Relaxed structures: Pm-3n W(111) on I4/mcm Co2B(110)

1 cell of W(111) on 3 of Co2B(110), with [1-10] along [1-10]; the film is strained by +3.2% and −2.5% in the plane and −0.2% along its normal. The learned potential PET-MAD placed the film on the substrate, for up to three pairs of terminations. DFT then relaxed up to 6 Å on each side of the interface, with the rest of the substrate held and the rest of the film rigid, and the same atoms of each slab alone.

The interface (B24Co48W32), relaxed in r2SCAN+rVV10:
104
Lattice="-5.9308 3.6217 0 -0.3521 -7.2435 0 0 0 38.4" pbc="T T F"
Co -1.728 -3.917 7.147
Co -5.661 -1.515 7.147
Co -1.589 -1.516 7.147
Co -3.588 -0.295 7.147
Co -3.449 2.106 7.147
Co -5.447 3.326 7.147
Co -3.694 -2.716 8.318
Co -5.554 0.905 8.318
Co -1.483 0.905 8.318
B -2.765 -4.527 8.884
B -5.73 -2.716 8.884
B -1.659 -2.716 8.884
B -4.624 -0.905 8.884
B -0.553 -0.905 8.884
B -3.518 0.905 8.884
Co -0.729 -4.527 9.451
Co -2.588 -0.905 9.451
Co -4.448 2.716 9.451
Co -2.695 -3.326 10.621
Co -4.693 -2.106 10.621
Co -0.622 -2.106 10.621
Co -4.555 0.295 10.621
Co -0.484 0.295 10.621
Co -2.482 1.516 10.621
Co -0.729 -4.527 11.792
Co -2.588 -0.905 11.792
Co -4.448 2.716 11.792
B -2.765 -4.527 12.359
B -5.73 -2.716 12.359
B -1.659 -2.716 12.359
B -4.624 -0.905 12.359
B -0.553 -0.905 12.359
B -3.518 0.905 12.359
Co -3.694 -2.716 12.925
Co -5.554 0.905 12.925
Co -1.483 0.905 12.925
Co -1.728 -3.917 14.096
Co -5.661 -1.515 14.096
Co -1.589 -1.516 14.096
Co -3.588 -0.295 14.096
Co -3.449 2.106 14.096
Co -5.447 3.326 14.096
Co -1.487 0.908 15.249
Co -3.683 -2.71 15.26
Co -5.546 0.893 15.265
B -2.757 -4.514 15.827
B -5.734 -2.719 15.81
B -1.639 -2.707 15.844
B -4.604 -0.876 15.846
B -0.558 -0.929 15.83
B -3.529 0.882 15.857
Co -0.726 -4.529 16.412
Co -2.577 -0.905 16.404
Co -4.441 2.711 16.354
Co -4.682 -2.125 17.521
Co -0.487 0.291 17.522
Co -2.827 -5.705 17.551
Co -2.675 -3.308 17.58
Co -0.591 -2.131 17.6
Co -4.518 0.267 17.668
Co -4.804 -4.477 18.669
Co -0.79 -4.544 18.76
Co -2.465 -0.944 18.757
B -5.743 -2.762 19.239
B -4.821 -1.153 19.292
B -0.452 -0.777 19.278
B -3.449 1.194 19.3
B -2.764 -4.473 19.396
B -1.676 -2.797 19.41
Co -3.652 -2.711 19.943
Co -5.569 0.866 19.897
Co -1.877 -6.279 19.996
W -3.581 -0.313 20.876
W -4.277 -4.75 21.299
W -5.808 -2.078 21.396
W -1.119 -1.331 21.355
W -1.759 -3.913 21.683
W -3.661 -2.126 22.779
W -5.112 0.644 22.774
W -1.973 0.659 22.785
W -5.788 -3.889 23.455
W -3.282 -4.756 24.16
W -0.263 -4.776 24.171
W -1.609 -2.109 24.18
W -3.566 -0.248 24.899
W -1.315 -6.592 25.628
W -4.203 -2.935 25.643
W -5.488 1.594 25.634
W -1.692 -3.844 26.349
W -5.117 -1.114 27.087
W -2.061 -1.111 27.09
W -3.459 1.603 27.092
W -5.748 -3.823 27.813
W -1.723 -5.604 28.503
W -3.129 -2.967 28.522
W -0.145 -2.895 28.529
W -3.531 -0.197 29.176
W -4.317 -4.749 29.977
W -5.594 -2.044 30.005
W -1.018 -0.991 30.016
W -1.565 -3.793 30.725
W -3.309 -1.874 31.2
W -4.951 0.442 31.245
W -2.164 0.982 31.209

The strained slab of Pm-3n W(111) alone (W32), relaxed in r2SCAN+rVV10:
32
Lattice="-5.9308 3.6217 0 -0.3521 -7.2435 0 0 0 24" pbc="T T F"
W -3.562 -0.287 6.763
W -4.3 -4.633 7.436
W -5.906 -2.236 7.398
W -0.987 -1.41 7.374
W -1.734 -3.918 7.951
W -3.692 -2.042 8.616
W -1.986 0.56 8.644
W -5.023 0.651 8.649
W -5.771 -3.889 9.478
W -3.247 -4.803 10.147
W -1.635 -2.096 10.149
W -6.149 -1.144 10.149
W -3.554 -0.255 10.866
W -1.311 -6.599 11.585
W -4.178 -2.938 11.596
W -5.488 1.572 11.586
W -1.682 -3.855 12.312
W -5.107 -1.126 13.05
W -2.051 -1.122 13.054
W -3.449 1.591 13.055
W -5.738 -3.835 13.776
W -1.713 -5.615 14.466
W -3.119 -2.979 14.485
W -6.066 0.716 14.492
W -3.521 -0.209 15.139
W -4.308 -4.761 15.941
W -5.585 -2.055 15.968
W -1.009 -1.003 15.979
W -1.556 -3.804 16.688
W -3.299 -1.885 17.163
W -4.942 0.43 17.209
W -2.155 0.97 17.172

The interface (B24Co48W32), relaxed in r2SCAN+rVV10:
104
Lattice="-5.9308 3.6217 0 -0.3521 -7.2435 0 0 0 38.4" pbc="T T F"
Co -0.729 -4.527 6.859
Co -2.588 -0.905 6.859
Co -4.448 2.716 6.859
B -2.765 -4.527 7.425
B -5.73 -2.716 7.425
B -1.659 -2.716 7.425
B -4.624 -0.905 7.425
B -0.553 -0.905 7.425
B -3.518 0.905 7.425
Co -3.694 -2.716 7.992
Co -5.554 0.905 7.992
Co -1.483 0.905 7.992
Co -1.728 -3.917 9.162
Co -5.661 -1.515 9.162
Co -1.589 -1.516 9.162
Co -3.588 -0.295 9.162
Co -3.449 2.106 9.162
Co -5.447 3.326 9.162
Co -3.694 -2.716 10.333
Co -5.554 0.905 10.333
Co -1.483 0.905 10.333
B -2.765 -4.527 10.9
B -5.73 -2.716 10.9
B -1.659 -2.716 10.9
B -4.624 -0.905 10.9
B -0.553 -0.905 10.9
B -3.518 0.905 10.9
Co -0.729 -4.527 11.467
Co -2.588 -0.905 11.467
Co -4.448 2.716 11.467
Co -2.695 -3.326 12.637
Co -4.693 -2.106 12.637
Co -0.622 -2.106 12.637
Co -4.555 0.295 12.637
Co -0.484 0.295 12.637
Co -2.482 1.516 12.637
Co -0.729 -4.527 13.808
Co -2.588 -0.905 13.808
Co -4.448 2.716 13.808
B -2.765 -4.527 14.374
B -5.73 -2.716 14.374
B -1.659 -2.716 14.374
B -4.624 -0.905 14.374
B -0.553 -0.905 14.374
B -3.518 0.905 14.374
Co -3.692 -2.716 14.938
Co -1.481 0.905 14.939
Co -5.553 0.903 14.954
Co -5.807 -3.906 16.126
Co -1.74 -3.92 16.133
Co -5.656 -1.504 16.111
Co -1.596 -1.511 16.099
Co -3.591 -0.289 16.126
Co -3.468 2.103 16.1
Co -1.507 0.899 17.241
Co -3.679 -2.686 17.253
Co -5.514 0.87 17.288
B -2.842 -4.647 17.824
B -5.626 -2.621 17.834
B -1.569 -2.643 17.823
B -0.58 -1.033 17.829
B -4.614 -0.874 17.924
B -3.552 0.91 17.916
Co -0.709 -4.545 18.446
Co -4.49 2.719 18.445
Co -2.607 -0.856 18.5
Co -0.865 -6.922 19.334
Co -2.685 -3.338 19.323
Co -0.614 -2.189 19.684
Co -4.605 -2.05 19.689
Co -2.602 1.563 19.719
Co -4.554 0.288 20.156
W -0.877 -5.02 20.982
W -5.197 -4.174 20.991
W -2.11 -0.716 21.004
W -2.731 -3.272 21.681
W -4.669 -1.436 22.373
W -6.016 1.248 22.383
W -2.99 1.223 22.392
W -0.839 -6.888 23.106
W -4.258 -4.168 23.848
W -1.212 -4.145 23.852
W -2.621 -1.452 23.863
W -4.549 0.38 24.562
W -2.298 -5.96 25.276
W -5.178 -2.316 25.287
W -0.551 -1.414 25.281
W -2.673 -3.223 26.022
W -6.099 -0.487 26.741
W -3.049 -0.488 26.752
W -4.438 2.22 26.754
W -0.799 -6.823 27.46
W -2.719 -4.993 28.173
W -4.117 -2.324 28.183
W -1.105 -2.28 28.193
W -4.517 0.423 28.868
W -0.658 -5.043 29.692
W -5.264 -4.117 29.665
W -2.006 -0.391 29.69
W -2.6 -3.154 30.374
W -5.911 1.15 30.948
W -4.398 -1.232 30.955
W -3.013 1.569 30.969
W -0.772 -6.785 31.542

The strained slab of Pm-3n W(111) alone (W32), relaxed in r2SCAN+rVV10:
32
Lattice="-5.9308 3.6217 0 -0.3521 -7.2435 0 0 0 24" pbc="T T F"
W -1.05 -5.249 6.808
W -5.275 -3.869 6.827
W -1.854 -0.824 6.825
W -2.734 -3.311 7.341
W -4.701 -1.416 8.021
W -2.994 1.168 8.014
W -5.98 1.289 8.045
W -0.847 -6.888 8.858
W -4.229 -4.196 9.52
W -1.216 -4.126 9.511
W -2.644 -1.477 9.525
W -4.543 0.369 10.218
W -2.302 -5.96 10.958
W -5.168 -2.327 10.959
W -0.563 -1.441 10.957
W -2.673 -3.237 11.695
W -6.104 -0.503 12.411
W -3.053 -0.503 12.422
W -4.442 2.204 12.424
W -0.803 -6.838 13.13
W -2.723 -5.008 13.843
W -4.122 -2.34 13.853
W -1.109 -2.295 13.863
W -4.522 0.408 14.538
W -5.268 -4.133 15.335
W -0.662 -5.058 15.362
W -2.01 -0.407 15.36
W -2.605 -3.169 16.044
W -4.402 -1.248 16.626
W -5.915 1.135 16.619
W -3.017 1.553 16.639
W -0.776 -6.8 17.212

The interface (B24Co48W32), relaxed in r2SCAN+rVV10:
104
Lattice="-5.9308 3.6217 0 -0.3521 -7.2435 0 0 0 38.4" pbc="T T F"
Co -1.728 -3.917 6.923
Co -5.661 -1.515 6.923
Co -1.589 -1.516 6.923
Co -3.588 -0.295 6.923
Co -3.449 2.106 6.923
Co -5.447 3.326 6.923
Co -3.694 -2.716 8.093
Co -5.554 0.905 8.093
Co -1.483 0.905 8.093
B -2.765 -4.527 8.66
B -5.73 -2.716 8.66
B -1.659 -2.716 8.66
B -4.624 -0.905 8.66
B -0.553 -0.905 8.66
B -3.518 0.905 8.66
Co -0.729 -4.527 9.227
Co -2.588 -0.905 9.227
Co -4.448 2.716 9.227
Co -2.695 -3.326 10.397
Co -4.693 -2.106 10.397
Co -0.622 -2.106 10.397
Co -4.555 0.295 10.397
Co -0.484 0.295 10.397
Co -2.482 1.516 10.397
Co -0.729 -4.527 11.568
Co -2.588 -0.905 11.568
Co -4.448 2.716 11.568
B -2.765 -4.527 12.134
B -5.73 -2.716 12.134
B -1.659 -2.716 12.134
B -4.624 -0.905 12.134
B -0.553 -0.905 12.134
B -3.518 0.905 12.134
Co -3.694 -2.716 12.701
Co -5.554 0.905 12.701
Co -1.483 0.905 12.701
Co -1.728 -3.917 13.872
Co -5.661 -1.515 13.872
Co -1.589 -1.516 13.872
Co -3.588 -0.295 13.872
Co -3.449 2.106 13.872
Co -5.447 3.326 13.872
Co -1.842 -6.331 15.035
Co -3.691 -2.707 15.041
Co -5.557 0.896 15.04
B -2.758 -4.52 15.619
B -5.729 -2.714 15.603
B -1.662 -2.729 15.613
B -4.618 -0.898 15.609
B -0.552 -0.907 15.604
B -3.518 0.9 15.618
Co -4.793 -4.53 16.122
Co -0.725 -4.533 16.197
Co -2.581 -0.906 16.189
Co -4.681 -2.098 17.347
Co -0.616 -2.128 17.347
Co -0.497 0.301 17.313
Co -2.686 -3.314 17.364
Co -4.554 0.284 17.358
Co -2.493 1.523 17.366
Co -4.422 2.69 18.439
Co -2.557 -0.879 18.527
Co -0.732 -4.565 18.561
B -5.729 -2.827 18.985
B -0.48 -0.857 18.989
B -2.749 -4.432 19.14
B -1.665 -2.746 19.151
B -4.56 -0.867 19.171
B -3.584 0.836 19.185
Co -3.697 -2.635 19.659
Co -5.54 0.831 19.687
Co -1.625 0.972 19.707
W -4.338 -4.739 20.943
W -5.817 -1.938 21.022
W -1.221 -1.278 21.025
W -1.806 -3.864 21.312
W -3.689 -2.03 22.337
W -5.1 0.656 22.336
W -2.089 0.687 22.328
W -5.851 -3.838 23.03
W -3.322 -4.701 23.736
W -0.326 -4.721 23.746
W -1.657 -2.071 23.768
W -3.614 -0.203 24.476
W -1.374 -6.537 25.192
W -4.253 -2.886 25.208
W -5.538 1.63 25.205
W -1.741 -3.801 25.94
W -5.165 -1.063 26.653
W -2.114 -1.063 26.664
W -3.503 1.645 26.666
W -5.795 -3.776 27.372
W -1.784 -5.568 28.085
W -3.183 -2.899 28.095
W -0.171 -2.855 28.105
W -3.583 -0.152 28.78
W -4.329 -4.692 29.578
W -5.654 -1.996 29.604
W -1.071 -0.967 29.602
W -1.666 -3.729 30.286
W -3.463 -1.807 30.867
W -4.976 0.575 30.86
W -2.078 0.993 30.881
W -5.768 -3.738 31.454
